Relaxed structures: CsCl2

One point defect at a time was put into CsCl2: Cl vacancy (6-fold site); Ar interstitial; H interstitial. The perfect cell has 30 atoms. Its lattice was held, and the atoms relaxed.

CsCl2 (I4/mmm), relaxed in r2SCAN:
{"group": "I4/mmm", "cell": {"a": 4.775, "c": 20.762}, "sites": [["Cl", "4e", 0, 0, 0.3152], ["Cl", "4e", 0, 0, 0.4477], ["Cs", "4e", 0, 0, 0.1488]]}

A neutral Cl vacancy (6-fold site) in CsCl2 (I4/mmm), 30-atom cell, spin-polarized, relaxed in r2SCAN:
{"group": "I4", "cell": {"a": 10.678, "c": 20.762}, "sites": [["Cl", "2a", 0, 0, 0.2033], ["Cl", "2a", 0, 0, 0.349], ["Cl", "2a", 0, 0, 0.489], ["Cl", "8c", 0.0956, 0.7031, 0.8538], ["Cl", "8c", 0.0961, 0.7012, 0.7492], ["Cl", "8c", 0.0969, 0.7084, 0.9878], ["Cl", "8c", 0.0995, 0.6991, 0.6177], ["Cs", "2a", 0, 0, 0.6539], ["Cs", "2a", 0, 0, 0.9353], ["Cs", "8c", 0.0954, 0.7028, 0.449], ["Cs", "8c", 0.1001, 0.7016, 0.156]]}

A neutral Cl vacancy (6-fold site) in CsCl2 (I4/mmm), 30-atom cell, spin-polarized, relaxed in PBEsol:
{"group": "I4", "cell": {"a": 10.525, "c": 20.383}, "sites": [["Cl", "2a", 0, 0, 0.2049], ["Cl", "2a", 0, 0, 0.348], ["Cl", "2a", 0, 0, 0.4883], ["Cl", "8c", 0.0954, 0.7032, 0.8556], ["Cl", "8c", 0.0962, 0.7012, 0.7484], ["Cl", "8c", 0.0966, 0.7084, 0.9877], ["Cl", "8c", 0.1002, 0.6986, 0.6175], ["Cs", "2a", 0, 0, 0.653], ["Cs", "2a", 0, 0, 0.9339], ["Cs", "8c", 0.0954, 0.7035, 0.4481], ["Cs", "8c", 0.1003, 0.7009, 0.1569]]}

A neutral Cl vacancy (6-fold site) in CsCl2 (I4/mmm), 30-atom cell, spin-polarized, relaxed in r2SCAN+D4:
{"group": "I4", "cell": {"a": 10.59, "c": 20.592}, "sites": [["Cl", "2a", 0, 0, 0.6011], ["Cl", "2a", 0, 0, 0.751], ["Cl", "2a", 0, 0, 0.8901], ["Cl", "8c", 0.096, 0.7026, 0.2542], ["Cl", "8c", 0.0967, 0.7011, 0.1483], ["Cl", "8c", 0.0971, 0.7073, 0.3889], ["Cl", "8c", 0.0998, 0.6995, 0.0166], ["Cs", "2a", 0, 0, 0.0556], ["Cs", "2a", 0, 0, 0.3375], ["Cs", "8c", 0.096, 0.7026, 0.8473], ["Cs", "8c", 0.0999, 0.7011, 0.5571]]}

A neutral Ar interstitial in CsCl2 (I4/mmm), 30-atom cell, relaxed in r2SCAN:
{"group": "Cm", "cell": {"a": 15.101, "b": 20.762, "c": 10.678, "beta": 135.0}, "sites": [["Ar", "2a", 0.4988, 0.5, 0.9993], ["Cl", "4b", 0.0998, 0.1852, 0.7975], ["Cl", "4b", 0.1015, 0.0522, 0.7934], ["Cl", "4b", 0.1893, 0.4478, 0.5869], ["Cl", "4b", 0.1949, 0.3148, 0.5942], ["Cl", "4b", 0.3014, 0.1853, 0.404], ["Cl", "4b", 0.3071, 0.0522, 0.4115], ["Cl", "4b", 0.3948, 0.4478, 0.2045], ["Cl", "4b", 0.3965, 0.3148, 0.2007], ["Cl", "4b", 0.4981, 0.1818, 0.9991], ["Cl", "4b", 0.4982, 0.0519, 0.9992], ["Cs", "4b", 0.1, 0.3526, 0.7997], ["Cs", "4b", 0.1969, 0.1474, 0.5959], ["Cs", "4b", 0.2994, 0.3526, 0.4022], ["Cs", "4b", 0.3963, 0.1474, 0.1985], ["Cs", "4b", 0.4981, 0.3382, 0.9991]]}

A neutral Ar interstitial in CsCl2 (I4/mmm), 30-atom cell, relaxed in r2SCAN+D4:
{"group": "Cm", "cell": {"a": 14.976, "b": 20.592, "c": 10.59, "beta": 135.0}, "sites": [["Ar", "2a", 0.0017, 0, 0.0009], ["Cl", "4b", 0.0018, 0.4475, 0.0009], ["Cl", "4b", 0.0018, 0.3175, 0.0009], ["Cl", "4b", 0.1036, 0.1863, 0.799], ["Cl", "4b", 0.1049, 0.0528, 0.7957], ["Cl", "4b", 0.1935, 0.4472, 0.5895], ["Cl", "4b", 0.1981, 0.3137, 0.5955], ["Cl", "4b", 0.3055, 0.1863, 0.4063], ["Cl", "4b", 0.3101, 0.0528, 0.4123], ["Cl", "4b", 0.3988, 0.4472, 0.2062], ["Cl", "4b", 0.4001, 0.3137, 0.2029], ["Cs", "4b", 0.0018, 0.1612, 0.0009], ["Cs", "4b", 0.1041, 0.3543, 0.8018], ["Cs", "4b", 0.2006, 0.1457, 0.5975], ["Cs", "4b", 0.3031, 0.3543, 0.4044], ["Cs", "4b", 0.3996, 0.1457, 0.2]]}

A neutral Ar interstitial in CsCl2 (I4/mmm), 30-atom cell, relaxed in HSE06:
{"group": "Cm", "cell": {"a": 15.423, "b": 21.641, "c": 10.905, "beta": 135.0}, "sites": [["Ar", "2a", 0.4982, 0.5, 0.9991], ["Cl", "4b", 0.0992, 0.1801, 0.7986], ["Cl", "4b", 0.1037, 0.0477, 0.7906], ["Cl", "4b", 0.1839, 0.4523, 0.5791], ["Cl", "4b", 0.1966, 0.3199, 0.5965], ["Cl", "4b", 0.2997, 0.1801, 0.4017], ["Cl", "4b", 0.3123, 0.0477, 0.4188], ["Cl", "4b", 0.3926, 0.4523, 0.2079], ["Cl", "4b", 0.3971, 0.3199, 0.1996], ["Cl", "4b", 0.4982, 0.1781, 0.9991], ["Cl", "4b", 0.4982, 0.0477, 0.9989], ["Cs", "4b", 0.099, 0.3412, 0.799], ["Cs", "4b", 0.1973, 0.1588, 0.5974], ["Cs", "4b", 0.2991, 0.3412, 0.4008], ["Cs", "4b", 0.3974, 0.1589, 0.1992], ["Cs", "4b", 0.4982, 0.3329, 0.9991]]}

A neutral H interstitial in CsCl2 (I4/mmm), 30-atom cell, spin-polarized, relaxed in r2SCAN:
{"group": "Cm", "cell": {"a": 15.101, "b": 20.762, "c": 10.678, "beta": 135.0}, "sites": [["Cl", "4b", 0.0009, 0.4478, 0.0003], ["Cl", "4b", 0.0009, 0.3154, 0.0004], ["Cl", "4b", 0.1005, 0.0523, 0.8007], ["Cl", "4b", 0.101, 0.185, 0.8001], ["Cl", "4b", 0.1989, 0.4477, 0.5976], ["Cl", "4b", 0.2003, 0.3152, 0.5998], ["Cl", "4b", 0.3001, 0.0523, 0.3997], ["Cl", "4b", 0.3013, 0.1849, 0.4011], ["Cl", "4b", 0.4006, 0.4477, 0.2022], ["Cl", "4b", 0.4007, 0.3152, 0.2007], ["Cs", "4b", 0.0014, 0.1502, 0.0007], ["Cs", "4b", 0.101, 0.3514, 0.8005], ["Cs", "4b", 0.2008, 0.1487, 0.6002], ["Cs", "4b", 0.301, 0.3513, 0.4009], ["Cs", "4b", 0.4004, 0.1487, 0.2001], ["H", "2a", 0.4234, 0.5, 0.9614]]}

A neutral H interstitial in CsCl2 (I4/mmm), 30-atom cell, spin-polarized, relaxed in PBEsol:
{"group": "Cm", "cell": {"a": 14.885, "b": 20.383, "c": 10.525, "beta": 135.0}, "sites": [["Cl", "4b", 0.001, 0.3152, 0.0006], ["Cl", "4b", 0.0011, 0.4465, 0.0006], ["Cl", "4b", 0.1009, 0.0535, 0.8001], ["Cl", "4b", 0.1012, 0.185, 0.8001], ["Cl", "4b", 0.1993, 0.4464, 0.5985], ["Cl", "4b", 0.2005, 0.3151, 0.5999], ["Cl", "4b", 0.3012, 0.0535, 0.4011], ["Cl", "4b", 0.3015, 0.185, 0.4012], ["Cl", "4b", 0.4003, 0.4464, 0.2011], ["Cl", "4b", 0.4008, 0.3151, 0.2008], ["Cs", "4b", 0.0016, 0.1494, 0.0008], ["Cs", "4b", 0.1011, 0.352, 0.8006], ["Cs", "4b", 0.2009, 0.148, 0.6002], ["Cs", "4b", 0.3011, 0.3519, 0.4009], ["Cs", "4b", 0.4006, 0.1481, 0.2002], ["H", "2a", 0.4174, 0.5, 0.9581]]}

A neutral H interstitial in CsCl2 (I4/mmm), 30-atom cell, spin-polarized, relaxed in r2SCAN+D4:
{"group": "Cm", "cell": {"a": 14.976, "b": 20.592, "c": 10.59, "beta": 135.0}, "sites": [["Cl", "4b", 0.0995, 0.1858, 0.7993], ["Cl", "4b", 0.0995, 0.053, 0.7978], ["Cl", "4b", 0.1986, 0.314, 0.5986], ["Cl", "4b", 0.2001, 0.4471, 0.6005], ["Cl", "4b", 0.2999, 0.1858, 0.4005], ["Cl", "4b", 0.3012, 0.053, 0.4026], ["Cl", "4b", 0.3991, 0.314, 0.2001], ["Cl", "4b", 0.3997, 0.4471, 0.1993], ["Cl", "4b", 0.4992, 0.0529, 0.9996], ["Cl", "4b", 0.4993, 0.1855, 0.9997], ["Cs", "4b", 0.0998, 0.353, 0.8], ["Cs", "4b", 0.1991, 0.147, 0.599], ["Cs", "4b", 0.2994, 0.3531, 0.4001], ["Cs", "4b", 0.3989, 0.1468, 0.1995], ["Cs", "4b", 0.4986, 0.3508, 0.9993], ["H", "2a", 0.0725, 0, 0.0364]]}
